Relaxed surfaces of LiZn5Ti12O30 (Amm2)

Miller indices refer to the conventional cell with roughly a = 10.1 Å, b = 11.2 Å, c = 9.8 Å. A slab's termination, or an adsorbate's site, needn't be the most stable one. Unless it was free, the lattice is the bulk crystal's, which may come from another functional.

A (100) slab (2 Li, 60 O, 24 Ti and 10 Zn atoms, net moment 1.3 μB), relaxed in r2SCAN with the first 48 atoms held:
96
Lattice="7.4023 0 0 -0.9941 7.3352 0 0 0 33.4788" pbc="T T F"
O 3.299 0.852 12.391
Li 1.202 1.376 12.391
O 0.401 3.383 12.391
Zn 5.806 3.855 12.391
O 5.012 5.737 12.391
Zn 3.041 6.271 12.391
O 0.299 0.343 13.786
O 4.887 2.807 13.786
O 2.125 5.219 13.786
Ti 3.728 1.465 14.196
Ti 0.951 3.891 14.196
O 2.03 2.324 14.314
O 6.61 4.763 14.331
Ti 5.576 6.382 14.251
O 3.832 7.189 14.331
O 2.588 0.143 15.495
Ti 0.857 0.981 15.537
O -0.206 2.583 15.495
Ti 5.454 3.416 15.586
O 4.378 5.011 15.572
Ti 2.653 5.864 15.586
O 4.328 2.087 16.035
O 1.487 4.569 16.035
O 6.116 7 16.047
Zn 3.377 1.076 17.432
O 1.402 1.605 17.432
Zn 0.613 3.491 17.432
O 6.024 4.027 17.432
Zn 5.188 5.939 17.432
O 3.182 6.51 17.432
O 4.328 2.087 18.829
O 1.487 4.569 18.829
O 6.116 7 18.817
Ti 0.857 0.981 19.327
Ti 5.454 3.416 19.278
O 4.378 5.011 19.292
Ti 2.653 5.864 19.278
O 2.588 0.143 19.369
O -0.206 2.583 19.369
O 6.61 4.763 20.533
O 3.832 7.189 20.533
O 2.03 2.324 20.55
Ti 5.576 6.382 20.613
Ti 3.728 1.465 20.668
Ti 0.951 3.891 20.668
O 0.299 0.343 21.078
O 4.887 2.807 21.078
O 2.125 5.219 21.078
Zn 3.284 0.954 7.55
O 1.508 1.726 7.48
Zn 0.504 3.382 7.55
O 6.12 4.168 7.463
Zn 5.105 5.844 7.541
O 3.309 6.625 7.463
O 4.341 2.117 8.675
O 1.515 4.586 8.675
O 6.134 7.022 8.682
Ti 5.463 3.431 9.175
Ti 2.666 5.874 9.175
Ti 0.861 0.986 9.252
O 4.362 4.993 9.313
O 2.576 0.126 9.359
O -0.221 2.57 9.359
O 6.634 4.784 10.442
O 3.85 7.216 10.442
O 2.046 2.342 10.47
Ti 3.737 1.469 10.613
Ti 0.954 3.901 10.613
Ti 5.573 6.379 10.566
O 0.295 0.337 11.004
O 4.896 2.797 10.994
O 2.115 5.227 10.994
Li 1.224 1.401 22.411
Zn 5.841 3.894 22.421
O 4.997 5.72 22.447
Zn 3.074 6.311 22.421
O 3.285 0.847 22.464
O 0.398 3.369 22.464
O 0.265 0.303 23.784
O 4.86 2.788 23.788
O 2.11 5.19 23.788
O 2.023 2.316 24.343
O 6.6 4.761 24.345
O 3.832 7.18 24.345
Ti 3.692 1.41 24.385
Ti 0.901 3.848 24.385
Ti 5.525 6.324 24.506
Ti 0.821 0.94 25.355
Ti 5.393 3.355 25.436
Ti 2.6 5.795 25.436
O 2.576 0.114 25.548
O -0.233 2.568 25.548
O 4.367 4.999 25.64
O 4.342 2.095 26.065
O 1.493 4.584 26.065
O 6.15 7.04 26.098

A (100) slab (2 Li, 60 O, 24 Ti and 10 Zn atoms, net moment 1.3 μB), relaxed in r2SCAN with the first 48 atoms held:
96
Lattice="7.4023 0 0 -0.9941 7.3352 0 0 0 33.469" pbc="T T F"
O 4.328 2.087 12.393
O 1.487 4.569 12.393
O 6.116 7 12.381
Ti 5.454 3.416 12.842
Ti 2.653 5.864 12.842
O 2.588 0.143 12.933
Ti 0.857 0.981 12.891
O -0.206 2.583 12.933
O 4.378 5.011 12.856
O 2.03 2.324 14.114
O 6.61 4.763 14.097
O 3.832 7.189 14.097
Ti 3.728 1.465 14.232
Ti 0.951 3.891 14.232
Ti 5.576 6.382 14.177
O 0.299 0.343 14.642
O 4.887 2.807 14.642
O 2.125 5.219 14.642
O 3.299 0.852 16.037
Li 1.202 1.376 16.037
O 0.401 3.383 16.037
Zn 5.806 3.855 16.037
O 5.012 5.737 16.037
Zn 3.041 6.271 16.037
O 0.299 0.343 17.432
O 4.887 2.807 17.432
O 2.125 5.219 17.432
Ti 3.728 1.465 17.842
Ti 0.951 3.891 17.842
Ti 5.576 6.382 17.897
O 2.03 2.324 17.96
O 6.61 4.763 17.977
O 3.832 7.189 17.977
O 2.588 0.143 19.141
O -0.206 2.583 19.141
Ti 0.857 0.981 19.183
Ti 5.454 3.416 19.232
O 4.378 5.011 19.218
Ti 2.653 5.864 19.232
O 4.328 2.087 19.681
O 1.487 4.569 19.681
O 6.116 7 19.693
Zn 3.377 1.076 21.078
O 1.402 1.605 21.078
Zn 0.613 3.491 21.078
O 6.024 4.027 21.078
Zn 5.188 5.939 21.078
O 3.182 6.51 21.078
O 0.27 0.309 7.363
O 4.87 2.754 7.357
O 2.075 5.195 7.357
O 6.63 4.767 7.848
O 3.833 7.21 7.848
O 2.028 2.321 7.851
Ti 3.792 1.518 8.014
Ti 0.996 3.961 8.014
Ti 5.602 6.412 8.012
Ti 0.897 1.027 9.026
Ti 5.501 3.471 9.006
Ti 2.701 5.918 9.006
O 2.576 0.123 9.063
O -0.224 2.569 9.063
O 4.384 5.018 9.084
O 4.315 2.119 9.648
O 1.521 4.561 9.648
O 6.122 7.008 9.654
O 1.395 1.596 10.968
O 6.009 4.027 10.966
Zn 5.161 5.908 11.046
O 3.184 6.496 10.966
Zn 3.359 1.033 11.055
Zn 0.573 3.467 11.055
O 6.136 7.023 22.439
O 4.33 2.089 22.467
O 1.489 4.572 22.467
Ti 5.445 3.404 22.893
O 4.358 4.989 22.914
Ti 2.642 5.852 22.893
O 2.581 0.136 23.026
Ti 0.877 1.003 22.955
O -0.212 2.576 23.026
O 6.613 4.8 24.08
O 3.868 7.198 24.08
O 2.024 2.317 24.204
Ti 5.596 6.405 24.195
Ti 3.706 1.432 24.367
Ti 0.922 3.864 24.367
O 0.293 0.335 24.756
O 4.866 2.802 24.774
O 2.124 5.198 24.774
Li 1.294 1.481 25.908
Zn 5.876 3.995 25.907
Zn 3.17 6.359 25.907
O 3.235 0.672 25.983
O 0.231 3.296 25.983
O 4.914 5.625 26.037

A (010) slab (2 Li, 60 O, 24 Ti and 10 Zn atoms, net moment 2 μB), relaxed in r2SCAN:
96
Lattice="9.7402 0 0 0 10.082 0 0 0 24.122" pbc="T T F"
O 1.957 5.041 7.108
O 7.826 0 7.207
O 9.302 3.605 7.183
O 9.302 6.477 7.183
O 0.429 1.499 7.28
O 0.429 8.583 7.28
O 2.905 2.115 7.431
O 6.875 3.091 7.41
O 6.875 6.991 7.41
O 2.905 7.967 7.431
Ti 8.319 1.796 7.536
Ti 1.438 3.305 7.544
Zn 8.047 5.041 7.538
Ti 1.438 6.777 7.544
Ti 8.319 8.286 7.536
Zn 1.539 0 7.681
O 5.324 1.395 9.082
Ti 3.606 1.893 9.132
Ti 3.606 8.189 9.132
O 5.324 8.687 9.082
O 2.722 0 9.217
Ti 6.206 3.122 9.161
O 4.453 3.664 9.239
O 4.453 6.418 9.239
Ti 6.206 6.96 9.161
Li 6.652 0 9.338
O 8.027 1.822 9.307
O 1.692 3.403 9.327
O 7.031 5.041 9.282
O 1.692 6.679 9.327
O 8.027 8.26 9.307
Zn 3.153 5.041 9.648
Zn 1.831 0 11.033
O 3.059 2.001 11.033
Zn 7.951 5.041 11.023
O 3.059 8.081 11.033
O 0.453 1.397 11.125
O 6.676 2.968 11.068
O 6.676 7.114 11.068
O 0.453 8.685 11.125
Ti 8.413 1.796 11.245
Ti 1.278 3.185 11.247
Ti 1.278 6.897 11.247
Ti 8.413 8.286 11.245
O 7.683 0 11.303
O 9.279 3.633 11.253
O 2.108 5.041 11.35
O 9.279 6.449 11.253
O 2.813 0 12.819
O 6.978 5.041 12.773
Ti 3.543 1.796 12.877
Ti 6.148 3.185 12.875
O 4.409 3.633 12.869
O 4.409 6.449 12.869
Ti 6.148 6.897 12.875
Ti 3.543 8.286 12.877
O 5.324 1.397 12.997
O 5.324 8.685 12.997
Zn 6.701 0 13.089
O 7.93 2.001 13.089
O 1.806 2.968 13.054
Zn 3.081 5.041 13.099
O 1.806 7.114 13.054
O 7.93 8.081 13.089
Zn 8.023 5.041 14.474
Li 1.782 0 14.784
O 3.157 1.822 14.815
O 6.562 3.403 14.795
O 2.161 5.041 14.84
O 6.562 6.679 14.795
O 3.157 8.26 14.815
O 7.592 0 14.905
O 9.323 3.664 14.883
O 9.323 6.418 14.883
O 0.454 1.395 15.04
Ti 8.476 1.893 14.99
Ti 1.336 3.122 14.961
Ti 1.336 6.96 14.961
Ti 8.476 8.189 14.99
O 0.454 8.687 15.04
Zn 6.41 0 16.441
Ti 3.449 1.796 16.586
Ti 6.308 3.305 16.578
Zn 3.177 5.041 16.584
Ti 6.308 6.777 16.578
Ti 3.449 8.286 16.586
O 7.775 2.115 16.691
O 2.005 3.091 16.712
O 2.005 6.991 16.712
O 7.775 7.967 16.691
O 5.299 1.499 16.842
O 5.299 8.583 16.842
O 2.956 0 16.915
O 4.432 3.605 16.94
O 4.432 6.477 16.94
O 6.827 5.041 17.014

A (031) slab (3 Li, 90 O, 36 Ti and 15 Zn atoms, net moment 2.4 μB), relaxed in r2SCAN with the first 48 atoms held:
144
Lattice="10.082 0 0 0 15.6377 0 0 0 23.8502" pbc="T T F"
O 3.181 0.32 10.822
O 6.901 0.32 10.822
O 3.104 5.508 10.828
O 6.978 5.508 10.828
O 3.104 10.723 10.834
O 6.978 10.723 10.834
O 0 9.762 11.127
Zn 5.041 4.359 11.245
O 0 4.596 11.25
O 0 15.058 11.166
Zn 5.041 9.588 11.289
Zn 5.041 14.807 11.261
Ti 1.805 3.872 11.441
Ti 8.277 3.872 11.441
Ti 1.805 9.095 11.467
Ti 8.277 9.095 11.467
Ti 1.86 14.257 11.471
Ti 8.222 14.257 11.471
O 3.644 8.273 11.735
O 6.438 8.273 11.735
O 3.644 3.08 11.788
O 6.438 3.08 11.788
O 3.656 13.49 11.764
O 6.426 13.49 11.764
O 1.395 2.212 12.063
O 8.687 2.212 12.063
O 1.395 7.443 12.109
O 8.687 7.443 12.109
O 1.395 12.65 12.084
O 8.687 12.65 12.084
Ti 3.195 1.444 12.384
Ti 6.887 1.444 12.384
Ti 3.195 6.655 12.381
Ti 6.887 6.655 12.381
Ti 3.146 11.858 12.387
Ti 6.936 11.858 12.387
Zn 0 0.911 12.562
Zn 0 6.139 12.604
Li 0 11.368 12.574
O 5.041 0.674 12.707
O 5.041 5.866 12.654
O 5.041 11.084 12.682
O 1.94 5.003 13.028
O 8.142 5.003 13.028
O 1.923 10.192 13.022
O 8.159 10.192 13.022
O 1.94 15.419 13.002
O 8.142 15.419 13.002
O 2.993 4.046 7.401
O 7.089 4.046 7.401
O 3.092 9.244 7.392
O 6.99 9.244 7.392
O 3.031 14.454 7.402
O 7.051 14.454 7.402
O 0 2.99 7.476
O 0 13.505 7.58
O 0 8.416 7.68
Zn 5.041 8.233 7.901
Zn 5.041 13.422 7.947
O 3.625 1.671 8.022
O 6.457 1.671 8.022
Ti 1.769 2.684 8.031
Ti 8.313 2.684 8.031
Zn 5.041 3.004 7.995
O 3.636 6.87 8.014
O 6.446 6.87 8.014
O 3.627 12.093 8.048
O 6.455 12.093 8.048
Ti 1.8 13.086 8.046
Ti 8.282 13.086 8.046
Ti 1.819 7.864 8.063
Ti 8.263 7.864 8.063
O 1.438 0.909 8.632
O 8.644 0.909 8.632
O 1.419 6.163 8.644
O 8.663 6.163 8.644
O 1.434 11.315 8.598
O 8.648 11.315 8.598
Ti 3.173 0.089 8.776
Ti 6.909 0.089 8.776
Ti 3.114 5.306 8.776
Ti 6.968 5.306 8.776
Ti 3.185 10.482 8.78
Ti 6.897 10.482 8.78
Zn 0 10.132 9.108
O 5.041 4.539 9.207
O 5.041 9.762 9.227
O 5.041 14.96 9.187
Zn 0 15.448 9.233
Li 0 5.062 9.266
O 1.799 3.625 9.56
O 8.283 3.625 9.56
O 1.942 8.831 9.567
O 8.14 8.831 9.567
O 1.84 14.049 9.567
O 8.242 14.049 9.567
O 3.076 1.694 14.262
O 7.006 1.694 14.262
O 3.294 6.905 14.284
O 6.788 6.905 14.284
O 3.228 12.063 14.292
O 6.854 12.063 14.292
Zn 5.041 5.471 14.598
O 0 5.949 14.627
Zn 5.041 10.624 14.587
Zn 5.041 0.354 14.74
O 0 0.68 14.66
O 0 11.139 14.711
Ti 1.832 10.434 15.02
Ti 8.25 10.434 15.02
Ti 1.817 0.033 15.085
Ti 8.265 0.033 15.085
Ti 1.876 5.153 15.069
Ti 8.206 5.153 15.069
O 3.595 14.793 15.16
O 6.487 14.793 15.16
O 3.63 4.392 15.286
O 6.452 4.392 15.286
O 3.605 9.608 15.314
O 6.477 9.608 15.314
Ti 3.193 2.591 15.802
Ti 6.889 2.591 15.802
O 1.42 3.599 15.784
O 8.662 3.599 15.784
Ti 3.252 7.823 15.826
Ti 6.83 7.823 15.826
O 1.408 8.824 15.752
O 8.674 8.824 15.752
Ti 3.252 13.075 15.794
Ti 6.83 13.075 15.794
O 1.417 14.054 15.849
O 8.665 14.054 15.849
Zn 0 7.48 15.881
Li 0 2.311 16.008
Zn 0 12.71 15.957
O 5.041 2.068 16.103
O 5.041 7.44 16.345
O 5.041 12.708 16.32
O 1.975 6.477 16.425
O 8.107 6.477 16.425
O 1.969 11.707 16.427
O 8.113 11.707 16.427
O 2.107 1.198 16.492
O 7.975 1.198 16.492

A (101) slab (3 Li, 90 O, 36 Ti and 15 Zn atoms, net moment 2.8 μB), relaxed in r2SCAN with the first 63 atoms held:
144
Lattice="11.1492 0 0 0 14.0185 0 0 0 25.8644" pbc="T T F"
O 1.886 8.81 10.857
O 5.575 8.798 10.853
O 9.263 8.81 10.857
O 0 10.975 11.094
O 3.73 10.977 11.066
O 7.419 10.977 11.066
O 0 1.17 11.506
O 3.741 1.168 11.509
O 7.408 1.168 11.509
Ti 1.844 10.733 11.513
Ti 5.575 10.659 11.51
Ti 9.305 10.733 11.513
Li 0 13.232 11.524
Zn 3.739 13.214 11.543
Zn 7.411 13.214 11.543
O 1.887 6.015 11.739
O 5.575 6.012 11.743
O 9.263 6.015 11.739
O 1.924 12.548 12.232
O 9.225 12.548 12.232
O 5.575 12.593 12.186
O 0 3.422 12.43
O 3.688 3.417 12.418
O 7.461 3.417 12.418
Zn 0 5.397 12.379
Zn 3.739 5.386 12.391
Zn 7.41 5.386 12.391
Ti 1.86 7.923 12.421
Ti 9.289 7.923 12.421
Ti 5.575 7.95 12.463
O 0 7.59 12.786
O 3.72 7.628 12.857
O 7.43 7.628 12.857
O 1.833 9.796 13.073
O 5.575 9.799 13.07
O 9.316 9.796 13.073
Ti 0 1.841 13.333
Ti 3.715 1.885 13.359
Ti 7.435 1.885 13.359
O 1.855 1.458 13.668
O 5.575 1.531 13.703
O 9.294 1.458 13.668
O 0 13.74 13.765
O 3.73 13.767 13.762
O 7.419 13.767 13.762
Ti 1.844 13.329 14.022
Ti 9.305 13.329 14.022
Ti 5.575 13.335 14.095
O 0 5.414 14.355
O 3.688 5.426 14.359
O 7.461 5.426 14.359
O 1.844 7.593 14.569
O 5.575 7.591 14.596
O 9.305 7.593 14.569
Ti 0 7.276 15.013
Ti 3.731 7.349 15.016
Ti 7.419 7.349 15.016
Zn 1.836 9.831 15.045
Li 5.575 9.848 15.027
Zn 9.313 9.831 15.045
O 1.833 11.803 15.012
O 5.575 11.805 15.009
O 9.316 11.803 15.012
O 0 11.94 7.322
O 3.703 11.986 7.347
O 7.446 11.986 7.347
O 1.872 0.218 7.507
O 5.575 0.2 7.511
O 9.277 0.218 7.507
Ti 0 13.632 7.89
Ti 3.796 13.686 7.93
Ti 7.354 13.686 7.93
Li 5.575 1.947 8.273
Zn 1.869 1.847 8.478
Zn 9.28 1.847 8.478
O 0 9.232 8.535
O 3.699 9.221 8.499
O 7.45 9.221 8.499
O 0 1.926 8.661
O 3.727 1.865 8.736
O 7.422 1.865 8.736
O 1.85 6.561 8.862
O 5.575 6.578 8.871
O 9.299 6.561 8.862
Zn 1.853 8.52 8.864
Zn 5.575 8.542 8.855
Zn 9.296 8.52 8.864
Ti 3.714 11.023 8.934
Ti 7.435 11.023 8.934
Ti 0 11.036 8.964
O 1.855 11.022 9.437
O 5.575 10.959 9.368
O 9.294 11.022 9.437
O 0 13.148 9.529
O 3.771 13.13 9.577
O 7.379 13.13 9.577
Ti 1.865 5.295 9.978
Ti 5.575 5.299 9.974
Ti 9.284 5.295 9.978
O 1.836 3.083 10.074
O 5.575 3.104 10.123
O 9.313 3.083 10.074
O 3.716 4.746 10.07
O 7.433 4.746 10.07
O 0 4.793 10.16
Ti 3.773 2.673 10.464
Ti 7.376 2.673 10.464
Ti 0 2.72 10.581
O 0 2.588 15.222
O 3.702 2.603 15.24
O 7.447 2.603 15.24
O 0 9.221 15.748
Zn 1.853 2.128 15.765
Zn 9.296 2.128 15.765
Zn 5.575 2.153 15.754
O 3.638 9.237 15.776
O 7.511 9.237 15.776
Ti 0 4.616 15.96
Ti 3.709 4.65 15.955
Ti 7.44 4.65 15.955
O 1.875 0.112 16.067
O 5.575 0.095 16.059
O 9.275 0.112 16.067
O 1.853 4.137 16.387
O 5.575 4.149 16.359
O 9.297 4.137 16.387
O 0 6.369 16.567
O 3.73 6.409 16.562
O 7.419 6.409 16.562
Ti 5.575 12.458 16.739
Ti 1.816 12.492 16.764
Ti 9.333 12.492 16.764
O 3.725 12.212 17.285
O 7.424 12.212 17.285
O 0 12.324 17.337
Ti 3.697 10.145 17.417
Ti 7.452 10.145 17.417
O 5.575 10.47 17.39
O 1.865 10.553 17.443
O 9.284 10.553 17.443
Ti 0 9.972 17.581
O 0 8.907 18.788
O 3.764 9.214 18.947
O 7.385 9.214 18.947
